Relaxed point defects in YLaO3 (Ibca)

Each is one defect in a periodic cell, named by the atoms that it adds and removes. Nearby atoms may have rearranged, and its site needn't be the most stable one. Unless it was free, the lattice is the bulk crystal's, which may come from another functional.

One O vacancy (La16O47Y16, charge +2), relaxed in r2SCAN:
79
Lattice="0 0 10.9502 -10.9592 0 0 0 -11.0923 0" pbc="T T T"
La -2.734 -10.743 0.005
La -2.753 -5.198 0.007
Y -5.494 -8.326 0.411
Y -0.014 -2.766 0.37
O -9.827 -7.259 1.242
O -3.887 -6.962 1.243
O -9.348 -4.143 1.222
O -1.621 -1.397 1.236
O -1.189 -9.337 1.298
O -4.289 -3.785 1.296
O -6.668 -1.792 1.262
O -7.109 -9.701 1.405
O -4.147 -9.802 1.702
O -6.888 -6.855 1.682
O -1.353 -4.224 1.676
O -9.605 -1.32 1.68
Y -8.438 -8.222 2.551
La -5.724 -0.194 2.605
Y -2.735 -8.346 2.737
La -5.198 -5.544 2.737
Y -8.247 -2.798 2.73
Y -2.726 -2.792 2.743
La -0.298 -0.013 2.74
La -10.688 -5.492 2.754
O -9.503 -9.775 3.785
O -1.372 -6.862 3.795
O -6.824 -4.196 3.802
O -4.118 -1.346 3.796
O -4.401 -7.443 4.206
O -9.336 -6.951 4.216
O -9.754 -3.772 4.186
O -1.195 -1.764 4.19
O -7.056 -1.325 4.228
O -1.577 -9.693 4.262
O -3.871 -4.179 4.263
Y -10.956 -8.315 5.115
Y -5.465 -2.776 5.115
La -8.304 -10.852 5.511
La -2.719 -5.891 5.473
La -8.215 -5.186 5.474
La -2.714 -0.355 5.482
Y -0.021 -2.789 5.857
Y -5.319 -8.221 6.052
O -3.781 -9.673 6.749
O -7.064 -6.937 6.694
O -1.634 -4.159 6.679
O -9.342 -1.4 6.683
O -9.749 -9.371 6.763
O -1.187 -7.299 6.766
O -6.688 -3.773 6.769
O -4.267 -1.746 6.766
O -6.77 -9.774 6.927
O -4.106 -6.845 7.209
O -9.612 -4.215 7.157
O -1.333 -1.329 7.161
Y -8.214 -8.321 8.19
La -5.807 -5.51 8.236
La -0.306 -5.534 8.214
Y -8.218 -2.767 8.221
Y -2.736 -2.774 8.217
La -10.665 -0.008 8.236
La -5.157 -0.006 8.204
Y -2.697 -8.315 8.264
O -9.598 -6.883 9.224
O -1.328 -9.772 9.286
O -4.141 -4.222 9.269
O -6.831 -1.283 9.258
O -9.3 -9.686 9.733
O -4.291 -9.336 9.681
O -6.692 -7.325 9.661
O -1.607 -6.941 9.745
O -7.112 -4.122 9.724
O -1.21 -3.786 9.662
O -9.752 -1.745 9.667
O -3.855 -1.392 9.725
Y -0.015 -8.322 10.543
Y -5.458 -2.778 10.546
La -8.232 -5.861 10.901
La -8.238 -0.348 10.947

One O vacancy (La16O47Y16, charge +1, atomic moments summing to 0.4 μB), relaxed in r2SCAN:
79
Lattice="0 0 10.9502 -10.9592 0 0 0 -11.0923 0" pbc="T T T"
La -2.736 -10.739 0.008
La -2.753 -5.197 0.006
Y -5.49 -8.325 0.397
Y -0.013 -2.769 0.37
O -3.874 -6.962 1.239
O -9.35 -4.145 1.217
O -1.622 -1.4 1.231
O -7.111 -9.697 1.307
O -1.194 -9.335 1.299
O -9.791 -7.287 1.263
O -4.288 -3.79 1.293
O -6.686 -1.787 1.273
O -4.145 -9.791 1.698
O -6.863 -6.856 1.674
O -1.354 -4.225 1.678
O -9.616 -1.324 1.678
Y -8.365 -8.255 2.603
Y -2.741 -8.334 2.749
La -5.184 -5.553 2.746
La -10.676 -5.514 2.746
Y -8.238 -2.788 2.735
Y -2.739 -2.786 2.739
La -5.751 -0.123 2.65
La -0.302 -0.01 2.743
O -9.541 -9.781 3.789
O -1.353 -6.867 3.794
O -6.828 -4.218 3.797
O -4.134 -1.339 3.786
O -4.306 -7.342 4.221
O -9.341 -6.95 4.224
O -9.761 -3.784 4.184
O -1.204 -1.764 4.188
O -7.094 -1.38 4.237
O -1.596 -9.694 4.266
O -3.866 -4.159 4.263
Y -10.953 -8.319 5.106
Y -5.478 -2.776 5.105
La -8.251 -10.801 5.502
La -2.721 -5.892 5.474
La -8.218 -5.198 5.471
La -2.737 -0.354 5.476
Y -0.011 -2.779 5.852
Y -5.371 -8.264 5.969
O -3.805 -9.677 6.74
O -7.072 -6.944 6.696
O -1.625 -4.145 6.688
O -9.328 -1.394 6.679
O -9.745 -9.353 6.759
O -1.185 -7.302 6.767
O -6.687 -3.783 6.764
O -4.275 -1.753 6.766
O -6.797 -9.769 7.065
O -4.119 -6.861 7.186
O -9.613 -4.219 7.156
O -1.338 -1.32 7.158
Y -8.21 -8.323 8.203
Y -2.712 -8.316 8.244
La -5.796 -5.527 8.222
La -0.307 -5.537 8.215
Y -8.215 -2.772 8.21
Y -2.736 -2.77 8.215
La -10.655 0 8.219
La -5.161 0 8.215
O -9.607 -6.874 9.244
O -1.331 -9.771 9.28
O -4.139 -4.223 9.266
O -6.825 -1.305 9.261
O -9.319 -9.689 9.732
O -4.279 -9.33 9.678
O -6.686 -7.312 9.661
O -1.612 -6.944 9.743
O -7.108 -4.131 9.722
O -1.211 -3.787 9.663
O -9.757 -1.753 9.656
O -3.852 -1.398 9.731
Y -0.009 -8.323 10.554
Y -5.468 -2.776 10.559
La -8.225 -5.872 10.915
La -8.231 -0.357 10.945

One La vacancy (La15O48Y16, charge -3), loosely relaxed in r2SCAN:
79
Lattice="0 0 10.9502 -10.9592 0 0 0 -11.0923 0" pbc="T T T"
La -8.201 -5.909 0.012
La -2.629 -10.717 0.134
La -8.279 -0.361 0.053
Y -5.459 -8.329 0.387
Y -0.011 -2.705 0.444
O -1.381 -8.997 1.15
O -1.768 -1.54 1.085
O -7.095 -9.692 1.213
O -3.902 -6.923 1.201
O -9.317 -4.193 1.233
O -9.737 -7.294 1.271
O -4.307 -3.827 1.253
O -6.658 -1.759 1.285
O -9.559 -1.406 1.597
O -4.153 -9.772 1.72
O -6.826 -6.874 1.685
O -1.339 -4.273 1.675
Y -8.27 -8.36 2.734
La -10.637 -5.548 2.736
La -5.173 -5.547 2.735
Y -2.699 -2.753 2.712
Y -8.269 -2.735 2.735
La -5.806 0 2.738
Y -2.699 -8.34 2.758
O -1.339 -6.821 3.798
O -6.827 -4.22 3.787
O -4.153 -1.322 3.751
O -9.561 -9.688 3.873
O -6.658 -9.332 4.186
O -4.308 -7.265 4.218
O -9.311 -6.9 4.238
O -9.737 -3.799 4.2
O -3.905 -4.171 4.27
O -1.38 -2.097 4.32
O -7.098 -1.401 4.258
O -1.766 -9.553 4.386
Y -0.009 -8.386 5.025
Y -5.46 -2.764 5.084
La -2.628 -0.378 5.336
La -8.279 -10.728 5.415
La -2.739 -5.898 5.476
La -8.202 -5.185 5.46
Y -0.013 -2.787 5.849
Y -5.466 -8.347 5.856
O -3.856 -9.713 6.704
O -7.086 -6.951 6.693
O -1.63 -4.16 6.731
O -4.247 -1.754 6.74
O -9.317 -1.412 6.696
O -9.771 -9.32 6.785
O -1.193 -7.298 6.762
O -6.661 -3.781 6.769
O -6.829 -9.784 7.158
O -4.133 -6.881 7.181
O -9.59 -4.246 7.166
O -1.314 -1.3 7.158
Y -2.717 -8.351 8.201
Y -8.217 -8.335 8.208
La -5.786 -5.546 8.214
La -0.317 -5.544 8.211
Y -8.218 -2.757 8.213
Y -2.716 -2.741 8.218
La -10.624 0 8.211
La -5.126 0.001 8.211
O -4.132 -4.212 9.241
O -1.315 -9.792 9.262
O -9.59 -6.845 9.254
O -6.829 -1.31 9.263
O -9.772 -1.77 9.635
O -9.32 -9.679 9.722
O -4.246 -9.337 9.682
O -6.662 -7.313 9.654
O -1.626 -6.932 9.688
O -7.092 -4.14 9.731
O -1.193 -3.795 9.659
O -3.853 -1.381 9.716
Y -0.013 -8.306 10.573
Y -5.466 -2.746 10.566
La -2.738 -5.194 10.946

One La vacancy (La15O48Y16, charge -2, atomic moments summing to 0.8 μB), loosely relaxed in r2SCAN:
79
Lattice="0 0 10.9502 -10.9592 0 0 0 -11.0923 0" pbc="T T T"
La -8.203 -5.9 0.011
La -2.648 -10.711 0.124
La -8.27 -0.363 0.059
Y -5.467 -8.328 0.382
Y -0.002 -2.716 0.437
O -1.769 -1.531 1.095
O -7.097 -9.69 1.213
O -1.379 -8.987 1.165
O -3.902 -6.924 1.206
O -9.323 -4.183 1.231
O -9.741 -7.298 1.27
O -4.306 -3.83 1.255
O -6.659 -1.762 1.289
O -9.574 -1.399 1.607
O -4.153 -9.764 1.72
O -6.831 -6.875 1.683
O -1.345 -4.274 1.671
Y -8.259 -8.353 2.721
Y -2.734 -8.307 2.75
La -10.642 -5.544 2.736
La -5.192 -5.544 2.734
Y -2.733 -2.776 2.704
Y -8.266 -2.732 2.738
La -5.808 -0.002 2.734
O -1.345 -6.822 3.806
O -6.832 -4.215 3.788
O -4.156 -1.328 3.754
O -9.588 -9.678 3.863
O -6.672 -9.333 4.182
O -4.303 -7.267 4.213
O -9.314 -6.911 4.241
O -9.74 -3.793 4.201
O -3.905 -4.17 4.263
O -1.38 -2.109 4.308
O -7.1 -1.399 4.26
O -1.751 -9.565 4.372
Y -10.953 -8.355 5.046
Y -5.47 -2.768 5.087
La -2.644 -0.407 5.349
La -8.275 -10.735 5.42
La -2.741 -5.888 5.485
La -8.201 -5.188 5.461
Y -5.471 -8.343 5.85
Y -10.952 -2.798 5.865
O -3.839 -9.72 6.68
O -7.084 -6.953 6.691
O -1.625 -4.155 6.734
O -4.243 -1.753 6.739
O -9.311 -1.411 6.699
O -9.763 -9.319 6.781
O -1.193 -7.305 6.762
O -6.663 -3.785 6.769
O -6.823 -9.788 7.15
O -1.309 -1.303 7.145
O -4.13 -6.893 7.179
O -9.59 -4.245 7.168
Y -2.713 -8.355 8.205
Y -8.21 -8.336 8.21
La -5.779 -5.547 8.213
La -0.315 -5.545 8.212
Y -8.213 -2.757 8.215
Y -2.711 -2.741 8.221
La -10.623 -0.001 8.212
La -5.124 -0.002 8.211
O -4.127 -4.207 9.242
O -1.309 -9.792 9.277
O -9.589 -6.848 9.255
O -6.822 -1.306 9.266
O -9.765 -1.768 9.641
O -9.314 -9.683 9.722
O -4.245 -9.34 9.678
O -6.663 -7.31 9.654
O -1.621 -6.941 9.689
O -7.087 -4.14 9.732
O -1.189 -3.789 9.659
O -3.843 -1.375 9.727
Y -10.95 -8.299 10.558
Y -5.467 -2.747 10.568
La -2.736 -5.2 10.938

One Y vacancy (La16O48Y15, charge -3), loosely relaxed in r2SCAN:
79
Lattice="0 0 10.9502 -10.9592 0 0 0 -11.0923 0" pbc="T T T"
La -2.729 -10.735 0.016
La -8.267 -5.934 0.045
La -2.68 -5.194 0.023
La -8.199 -0.347 0.005
Y -5.463 -8.286 0.32
Y -10.933 -2.768 0.405
O -6.751 -9.92 0.819
O -10.152 -6.939 1.053
O -3.754 -6.934 1.228
O -9.316 -4.103 1.237
O -1.625 -1.412 1.213
O -1.186 -9.344 1.273
O -4.244 -3.79 1.278
O -6.703 -1.862 1.264
O -6.647 -6.699 1.413
O -4.062 -9.778 1.694
O -1.321 -4.203 1.721
O -9.616 -1.298 1.691
La -5.798 -11.065 2.673
Y -2.739 -8.318 2.739
La -5.191 -5.581 2.712
Y -8.216 -2.776 2.737
Y -2.738 -2.774 2.738
La -0.286 -11.055 2.759
La -10.635 -5.573 2.802
O -1.413 -6.859 3.782
O -6.816 -4.248 3.785
O -4.154 -1.343 3.753
O -9.788 -9.942 4.064
O -1.724 -9.705 4.247
O -4.294 -7.291 4.201
O -9.734 -3.681 4.211
O -1.232 -1.753 4.197
O -7.12 -1.443 4.235
O -3.851 -4.136 4.264
O -6.283 -9.696 4.418
O -9.685 -6.719 4.657
Y -5.502 -2.775 5.071
Y -0.015 -8.353 5.154
La -8.158 -10.702 5.431
La -2.747 -5.909 5.463
La -8.237 -5.197 5.468
La -2.8 -0.352 5.452
Y -5.442 -8.354 5.878
Y -10.94 -2.728 5.852
O -3.826 -9.705 6.749
O -7.082 -6.959 6.662
O -1.625 -4.12 6.675
O -9.304 -1.378 6.705
O -9.751 -9.328 6.839
O -1.252 -7.33 6.78
O -6.674 -3.77 6.773
O -4.292 -1.767 6.772
O -4.124 -6.847 7.178
O -9.624 -4.188 7.168
O -1.355 -1.292 7.162
O -6.81 -9.773 7.257
La -10.626 -11.077 8.216
Y -8.218 -8.318 8.213
Y -2.738 -8.318 8.212
La -5.812 -5.56 8.214
La -0.309 -5.558 8.157
Y -8.218 -2.77 8.21
Y -2.736 -2.773 8.212
La -5.169 -11.08 8.268
O -1.356 -9.792 9.248
O -9.625 -6.863 9.17
O -4.122 -4.251 9.263
O -6.812 -1.357 9.257
O -4.223 -9.31 9.646
O -6.684 -7.312 9.585
O -1.651 -6.933 9.677
O -7.134 -4.164 9.717
O -1.183 -3.78 9.656
O -9.761 -1.776 9.652
O -3.851 -1.428 9.749
O -9.354 -9.678 9.762
Y -0.036 -8.286 10.546
Y -5.497 -2.818 10.575

One Y vacancy (La16O48Y15, charge -2, atomic moments summing to 0.9 μB), relaxed in r2SCAN:
79
Lattice="0 0 10.9502 -10.9592 0 0 0 -11.0923 0" pbc="T T T"
La -2.722 -10.741 0.009
La -8.265 -5.924 0.038
La -2.684 -5.19 0.021
Y -5.454 -8.279 0.315
Y -10.935 -2.771 0.403
O -6.744 -9.925 0.825
O -10.136 -6.954 1.059
O -3.756 -6.938 1.224
O -9.318 -4.107 1.24
O -1.62 -1.412 1.217
O -1.182 -9.335 1.274
O -4.245 -3.791 1.281
O -6.701 -1.853 1.265
O -6.65 -6.702 1.421
O -4.065 -9.779 1.694
O -1.314 -4.202 1.725
O -9.62 -1.301 1.689
La -5.79 -11.069 2.676
Y -2.738 -8.319 2.738
La -5.187 -5.578 2.71
Y -8.217 -2.774 2.737
Y -2.738 -2.773 2.737
La -0.291 -11.059 2.762
La -10.643 -5.569 2.801
O -1.411 -6.858 3.782
O -6.815 -4.245 3.786
O -4.161 -1.345 3.75
O -9.786 -9.938 4.055
O -4.296 -7.301 4.201
O -9.735 -3.691 4.209
O -1.231 -1.753 4.195
O -7.118 -1.438 4.234
O -1.722 -9.7 4.251
O -3.857 -4.135 4.259
O -6.299 -9.682 4.415
O -9.692 -6.714 4.65
Y -5.501 -2.773 5.073
Y -0.023 -8.36 5.16
La -8.168 -10.714 5.438
La -2.753 -5.898 5.468
La -8.228 -5.188 5.477
La -2.796 -0.355 5.455
Y -5.439 -8.349 5.895
Y -10.946 -2.732 5.852
O -3.823 -9.706 6.746
O -7.086 -6.955 6.667
O -1.627 -4.124 6.676
O -9.301 -1.381 6.702
O -9.753 -9.327 6.834
O -1.254 -7.325 6.774
O -6.674 -3.769 6.774
O -4.292 -1.766 6.769
O -6.811 -9.773 7.244
O -4.125 -6.845 7.177
O -9.625 -4.189 7.17
O -1.354 -1.295 7.16
La -10.627 -11.083 8.212
Y -8.218 -8.319 8.212
Y -2.738 -8.318 8.213
La -5.806 -5.556 8.215
La -0.31 -5.558 8.16
Y -8.218 -2.771 8.212
Y -2.737 -2.773 8.213
La -5.168 -11.081 8.262
O -1.352 -9.792 9.248
O -9.625 -6.864 9.181
O -4.121 -4.25 9.265
O -6.81 -1.357 9.256
O -6.683 -7.312 9.59
O -4.222 -9.314 9.651
O -1.653 -6.931 9.68
O -7.136 -4.164 9.721
O -1.184 -3.781 9.657
O -9.762 -1.779 9.652
O -3.849 -1.422 9.748
O -9.349 -9.681 9.758
Y -0.037 -8.29 10.531
Y -5.49 -2.815 10.574
La -8.21 -0.357 10.945

One interstitial O atom (La16O49Y16, charge -2), loosely relaxed in r2SCAN:
81
Lattice="0 0 10.9502 -10.9592 0 0 0 -11.0923 0" pbc="T T T"
La -2.696 -5.169 -0.001
La -8.213 -0.327 0.004
Y -10.931 -2.772 0.344
Y -5.462 -8.311 0.373
O -7.085 -9.686 1.225
O -3.829 -6.949 1.202
O -9.298 -4.14 1.189
O -1.563 -1.367 1.166
O -1.183 -9.314 1.267
O -9.726 -7.295 1.265
O -4.25 -3.725 1.269
O -6.666 -1.738 1.291
O -4.112 -9.785 1.693
O -6.803 -6.849 1.664
O -1.286 -4.19 1.653
O -9.591 -1.315 1.681
La -0.284 -11.063 2.71
Y -8.19 -8.297 2.729
Y -2.723 -8.284 2.739
La -10.624 -5.53 2.719
La -5.123 -5.515 2.69
Y -2.704 -2.74 2.684
Y -8.164 -2.749 2.757
La -5.775 -0.025 2.773
O -1.315 -6.841 3.746
O -9.602 -9.74 3.766
O -6.758 -4.234 3.81
O -4.094 -1.332 3.796
O -3.711 -4.17 4.023
O -1.153 -1.71 4.145
O -1.599 -9.653 4.236
O -6.668 -9.318 4.174
O -4.281 -7.284 4.175
O -9.311 -6.92 4.242
O -9.722 -3.766 4.161
O -7.159 -1.349 4.212
Y -0.005 -8.266 5.075
Y -5.283 -2.92 5.232
La -8.203 -10.721 5.46
La -2.818 -5.8 5.55
La -8.209 -5.143 5.478
La -2.715 -0.304 5.453
Y -10.923 -2.735 5.826
Y -5.457 -8.302 5.856
O -1.435 -4.151 6.616
O -3.822 -9.68 6.684
O -9.764 -9.314 6.742
O -7.084 -6.908 6.665
O -4.196 -4.229 6.68
O -6.847 -3.634 6.733
O -4.306 -1.529 6.733
O -9.337 -1.35 6.696
O -1.2 -7.3 6.759
O -6.814 -9.734 7.142
O -1.366 -1.337 7.114
O -4.161 -6.984 7.21
O -9.598 -4.196 7.169
Y -2.908 -2.926 7.988
La -5.686 -5.387 8.078
La -10.667 -11.087 8.189
La -5.16 -11.044 8.223
Y -8.18 -8.279 8.202
Y -2.717 -8.311 8.205
La -0.286 -5.528 8.191
Y -8.229 -2.734 8.214
O -1.326 -9.778 9.269
O -9.589 -6.85 9.25
O -6.837 -1.265 9.277
O -4.142 -4.228 9.431
O -1.177 -3.827 9.63
O -9.325 -9.68 9.713
O -4.244 -9.318 9.679
O -6.682 -7.355 9.667
O -1.592 -6.946 9.728
O -7.095 -4.102 9.707
O -9.773 -1.706 9.662
O -3.882 -1.388 9.704
Y -10.937 -8.307 10.556
Y -5.459 -2.745 10.572
La -2.733 -10.747 10.93
La -8.163 -5.888 10.899

One interstitial O atom (La16O49Y16, charge -1, atomic moments summing to 0.9 μB), loosely relaxed in r2SCAN:
81
Lattice="0 0 10.9502 -10.9592 0 0 0 -11.0923 0" pbc="T T T"
Y -10.935 -2.763 0.339
Y -5.457 -8.303 0.365
O -7.081 -9.673 1.216
O -3.828 -6.942 1.201
O -9.307 -4.135 1.199
O -1.567 -1.372 1.173
O -1.189 -9.311 1.271
O -9.735 -7.29 1.281
O -4.245 -3.731 1.275
O -6.662 -1.738 1.291
O -1.288 -4.192 1.646
O -4.11 -9.769 1.678
O -6.799 -6.848 1.669
O -9.585 -1.312 1.68
La -0.282 -11.066 2.712
Y -8.19 -8.299 2.732
Y -2.719 -8.294 2.724
La -10.63 -5.518 2.737
La -5.119 -5.515 2.698
Y -8.173 -2.755 2.74
Y -2.691 -2.741 2.696
La -5.763 -0.001 2.75
O -9.593 -9.745 3.775
O -1.337 -6.828 3.783
O -6.758 -4.216 3.801
O -4.094 -1.317 3.773
O -3.72 -4.152 4.067
O -1.593 -9.648 4.234
O -6.666 -9.323 4.175
O -4.274 -7.291 4.179
O -9.714 -3.766 4.171
O -1.152 -1.715 4.155
O -7.084 -1.392 4.241
O -9.306 -6.917 4.253
Y -10.948 -8.28 5.086
Y -5.33 -2.832 5.139
La -8.196 -10.737 5.462
La -2.807 -5.863 5.522
La -8.189 -5.151 5.47
La -2.72 -0.303 5.459
Y -10.941 -2.749 5.828
Y -5.464 -8.314 5.854
O -4.275 -4.162 6.639
O -1.521 -4.152 6.626
O -3.823 -9.667 6.683
O -9.758 -9.324 6.746
O -7.08 -6.91 6.678
O -4.314 -1.513 6.721
O -9.334 -1.374 6.691
O -1.204 -7.294 6.75
O -6.749 -3.666 6.77
O -6.823 -9.734 7.139
O -1.367 -1.345 7.133
O -4.147 -6.966 7.202
O -9.588 -4.201 7.156
Y -2.899 -2.868 8.033
La -5.706 -5.489 8.149
La -5.165 -11.042 8.21
Y -8.204 -8.29 8.196
Y -2.716 -8.317 8.209
La -0.294 -5.521 8.189
Y -8.215 -2.74 8.226
La -10.666 -0.004 8.193
O -1.324 -9.773 9.266
O -9.6 -6.848 9.253
O -6.826 -1.283 9.276
O -4.152 -4.233 9.394
O -6.668 -7.318 9.645
O -1.196 -3.796 9.617
O -9.326 -9.676 9.71
O -4.244 -9.313 9.673
O -1.59 -6.939 9.721
O -7.093 -4.129 9.712
O -9.752 -1.727 9.651
O -3.864 -1.403 9.691
Y -10.941 -8.307 10.562
Y -5.462 -2.757 10.569
La -2.724 -10.749 10.926
La -8.183 -5.888 10.921
La -2.706 -5.162 10.939
La -8.207 -0.328 10.947

One interstitial La atom (La17O48Y16, charge +3), loosely relaxed in r2SCAN:
81
Lattice="0 0 10.9502 -10.9592 0 0 0 -11.0923 0" pbc="T T T"
La -8.218 -5.898 0.026
Y -5.505 -8.31 0.366
Y -0.011 -2.777 0.37
O -3.856 -6.891 1.143
O -7.074 -9.751 1.218
O -1.098 -9.367 1.191
O -9.361 -4.146 1.212
O -6.785 -1.91 1.206
O -1.631 -1.4 1.23
O -9.769 -7.327 1.31
O -4.285 -3.718 1.299
O -6.814 -6.896 1.71
O -1.355 -4.231 1.702
O -9.634 -1.321 1.681
O -4.046 -9.679 1.786
Y -2.374 -8.034 2.309
La -5.949 -0.306 2.489
Y -8.238 -8.332 2.716
La -5.183 -5.495 2.706
Y -8.292 -2.827 2.734
Y -2.73 -2.778 2.731
La -0.306 -0.031 2.737
La -10.607 -5.511 2.751
O -9.618 -9.797 3.811
O -1.304 -6.819 3.772
O -6.818 -4.22 3.79
O -4.114 -1.167 3.809
La -4.127 -9.592 4.133
O -1.756 -9.632 4.143
O -4.265 -7.332 4.168
O -9.751 -3.797 4.194
O -1.169 -1.793 4.221
O -7.105 -1.397 4.177
O -6.544 -9.345 4.255
O -9.305 -6.975 4.265
O -3.878 -4.11 4.258
Y -10.941 -8.306 5.094
Y -5.495 -2.776 5.11
La -8.206 -10.743 5.482
La -2.749 -5.892 5.481
La -8.225 -5.172 5.474
La -2.557 -0.62 5.661
Y -10.893 -2.84 5.886
Y -5.716 -8.162 6.14
O -3.905 -9.703 6.566
O -9.766 -9.339 6.748
O -1.243 -7.329 6.747
O -1.63 -4.186 6.692
O -9.299 -1.402 6.67
O -7.244 -6.868 6.825
O -6.677 -3.76 6.758
O -4.217 -1.803 6.772
O -6.847 -9.715 7.226
O -4.2 -6.857 7.182
O -9.614 -4.242 7.165
O -1.252 -1.452 7.256
Y -2.741 -8.304 8.231
La -0.317 -5.568 8.207
Y -8.227 -2.774 8.208
La -10.618 -0.004 8.205
La -5.171 -0.02 8.213
Y -8.287 -8.311 8.282
La -5.828 -5.488 8.274
Y -2.724 -2.842 8.262
O -1.367 -9.801 9.215
O -6.822 -1.309 9.246
O -9.632 -6.847 9.305
O -4.152 -4.223 9.281
O -9.35 -9.701 9.727
O -4.286 -9.37 9.662
O -6.695 -7.308 9.689
O -7.13 -4.139 9.734
O -1.193 -3.809 9.66
O -9.767 -1.762 9.65
O -3.857 -1.401 9.728
O -1.647 -6.972 9.75
Y -10.921 -8.318 10.514
Y -5.493 -2.794 10.523
La -2.726 -10.771 10.912
La -2.741 -5.134 10.93
La -8.285 -0.373 10.894

One interstitial La atom (La17O48Y16, charge +2, atomic moments summing to 0.6 μB), loosely relaxed in r2SCAN:
81
Lattice="0 0 10.9502 -10.9592 0 0 0 -11.0923 0" pbc="T T T"
La -8.219 -5.908 0.031
La -2.701 -5.16 0.006
Y -5.494 -8.324 0.356
Y -0.007 -2.779 0.374
O -3.913 -6.882 1.149
O -7.07 -9.748 1.219
O -1.045 -9.471 1.173
O -9.365 -4.165 1.213
O -6.769 -1.883 1.234
O -1.623 -1.396 1.227
O -9.693 -7.377 1.309
O -4.275 -3.716 1.3
O -4.048 -9.698 1.709
O -6.802 -6.897 1.703
O -1.341 -4.175 1.717
O -9.624 -1.338 1.677
Y -2.249 -7.948 2.138
La -5.926 -0.258 2.557
Y -8.213 -8.331 2.725
La -10.642 -5.562 2.705
La -5.198 -5.486 2.719
Y -8.297 -2.834 2.733
Y -2.734 -2.757 2.729
La -0.288 -0.044 2.758
O -9.576 -9.804 3.811
O -1.363 -6.848 3.807
O -6.835 -4.217 3.791
O -4.107 -1.148 3.807
La -3.991 -9.422 4.041
O -1.648 -9.708 4.241
O -6.497 -9.393 4.246
O -9.766 -3.815 4.187
O -1.182 -1.806 4.231
O -7.12 -1.416 4.196
O -4.471 -7.217 4.321
O -9.33 -6.979 4.259
O -3.879 -4.085 4.259
Y -10.95 -8.328 5.113
Y -5.506 -2.776 5.117
La -8.196 -10.747 5.487
La -2.781 -5.874 5.492
La -8.234 -5.189 5.466
La -2.596 -0.594 5.641
Y -10.903 -2.84 5.88
Y -5.715 -8.172 6.131
O -3.914 -9.693 6.523
O -1.247 -7.32 6.731
O -1.64 -4.179 6.697
O -9.304 -1.408 6.677
O -9.762 -9.338 6.763
O -7.26 -6.876 6.831
O -6.686 -3.765 6.76
O -4.235 -1.821 6.781
O -6.864 -9.728 7.242
O -4.206 -6.862 7.21
O -9.616 -4.243 7.16
O -1.271 -1.446 7.252
Y -2.746 -8.314 8.201
La -0.322 -5.572 8.2
Y -8.232 -2.781 8.217
La -10.632 -0.001 8.207
La -5.175 -0.024 8.199
Y -8.295 -8.313 8.291
La -5.829 -5.493 8.276
Y -2.729 -2.846 8.273
O -1.37 -9.796 9.205
O -6.823 -1.309 9.249
O -9.643 -6.842 9.313
O -4.152 -4.233 9.294
O -4.292 -9.376 9.63
O -9.764 -1.759 9.649
O -9.361 -9.697 9.735
O -6.7 -7.312 9.687
O -1.68 -6.97 9.664
O -7.124 -4.135 9.747
O -1.185 -3.812 9.662
O -3.861 -1.41 9.719
Y -10.951 -8.29 10.532
Y -5.484 -2.789 10.545
La -2.718 -10.788 10.903
La -8.278 -0.368 10.905

One interstitial Y atom (La16O48Y17, charge +3), relaxed in r2SCAN:
81
Lattice="0 0 10.9502 -10.9592 0 0 0 -11.0923 0" pbc="T T T"
La -2.753 -5.221 0.019
La -8.222 -0.355 0.019
Y -5.486 -8.333 0.303
Y -0.007 -2.787 0.332
O -7.053 -9.678 1.238
O -1.124 -9.356 1.238
O -9.847 -7.317 1.242
O -3.92 -6.989 1.241
O -9.368 -4.172 1.247
O -1.608 -1.405 1.248
O -4.295 -3.787 1.293
O -6.676 -1.785 1.293
O -4.141 -9.832 1.643
O -6.832 -6.834 1.643
O -1.369 -4.183 1.685
O -9.604 -1.394 1.685
Y -0.009 -8.336 2.701
La -5.222 -5.48 2.711
Y -8.147 -2.776 2.737
Y -2.826 -2.798 2.738
La -5.754 -0.09 2.714
Y -7.886 -8.35 2.797
Y -3.093 -8.315 2.802
La -10.682 -5.208 2.857
La -0.292 -0.368 2.854
O -9.525 -9.775 3.557
O -1.45 -6.894 3.558
O -6.857 -4.258 3.828
O -4.116 -1.312 3.827
O -6.587 -9.384 4.197
O -4.39 -7.274 4.197
O -9.719 -3.654 4.236
O -1.255 -1.918 4.236
O -1.402 -9.649 4.265
O -9.571 -7.019 4.265
O -3.893 -4.154 4.26
O -7.082 -1.419 4.26
Y -5.487 -2.785 5.144
La -8.187 -10.793 5.471
Y -0.007 -8.333 5.53
La -2.785 -5.87 5.472
La -8.231 -5.213 5.516
La -2.743 -0.361 5.517
Y -5.486 -8.333 5.907
Y -0.006 -2.786 5.941
O -3.83 -9.686 6.681
O -7.142 -6.979 6.682
O -1.649 -4.178 6.701
O -9.323 -1.394 6.702
O -9.715 -9.418 6.829
O -1.258 -7.248 6.828
O -6.7 -3.813 6.77
O -4.27 -1.761 6.769
O -6.814 -9.815 7.13
O -4.158 -6.85 7.132
O -9.621 -4.232 7.17
O -1.352 -1.341 7.172
Y -8.163 -8.361 8.245
Y -2.809 -8.307 8.244
La -5.804 -5.543 8.221
Y -8.198 -2.782 8.227
Y -2.773 -2.792 8.228
La -5.168 -0.03 8.215
La -0.338 -5.489 8.256
La -10.637 -0.085 8.259
O -1.35 -9.769 9.211
O -9.625 -6.901 9.209
O -4.149 -4.252 9.288
O -6.823 -1.321 9.288
O -4.281 -9.352 9.649
O -6.691 -7.316 9.649
O -9.312 -9.725 9.719
O -1.661 -6.943 9.718
O -7.127 -4.162 9.745
O -1.232 -3.782 9.677
O -9.74 -1.795 9.677
O -3.847 -1.412 9.743
Y -0.008 -8.336 10.366
Y -5.486 -2.787 10.561
La -2.717 -10.767 10.928
La -8.258 -5.904 10.928
